Relaxed crystal structures

Gd3B2N3 (Cmmm), relaxed in r2SCAN:
{"group": "Cmmm", "cell": {"a": 3.417, "b": 17.103, "c": 3.572}, "sites": [["Gd", "2a", 0, 0, 0], ["Gd", "4j", 0, 0.3519, 0.5], ["B", "4i", 0, 0.2245, 0], ["N", "2c", 0.5, 0, 0.5], ["N", "4i", 0, 0.1381, 0]]}

GdCo4B4 (P42/nmc), relaxed in r2SCAN:
{"group": "P4_2/nmc", "origin": 1, "cell": {"a": 5.015, "c": 6.947}, "sites": [["Gd", "2b", 0, 0, 0.5], ["Co", "8g", 0, 0.2447, 0.1331], ["B", "8g", 0, 0.3247, 0.8407]]}

Mn3BN (Cmcm), relaxed in r2SCAN:
{"group": "Cmcm", "cell": {"a": 2.92, "b": 9.409, "c": 7.131}, "sites": [["Mn", "8f", 0, 0.1406, 0.0665], ["Mn", "4c", 0, 0.416, 0.25], ["B", "4c", 0, 0.7567, 0.25], ["N", "4b", 0, 0.5, 0]]}

YNi3B2 (P6/mmm), no spin, relaxed in r2SCAN:
{"group": "P6/mmm", "cell": {"a": 4.95, "c": 3.118}, "sites": [["Y", "1a", 0, 0, 0], ["Ni", "3g", 0.5, 0, 0.5], ["B", "2c", "1/3", "2/3", 0]]}

GdNi4B4 (P42/n), relaxed in r2SCAN:
{"group": "P4_2/n", "origin": 2, "cell": {"a": 7.1, "c": 3.732}, "sites": [["Gd", "2b", 0.25, 0.25, 0.75], ["Ni", "8g", 0.6052, 0.1443, 0.1491], ["B", "8g", 0.5829, 0.0428, 0.6502]]}

Sc3B2N3 (Cmmm), relaxed in r2SCAN:
{"group": "Cmmm", "cell": {"a": 3.164, "b": 16.134, "c": 3.197}, "sites": [["Sc", "2a", 0, 0, 0], ["Sc", "4j", 0, 0.3573, 0.5], ["B", "4i", 0, 0.2251, 0], ["N", "2c", 0.5, 0, 0.5], ["N", "4i", 0, 0.133, 0]]}
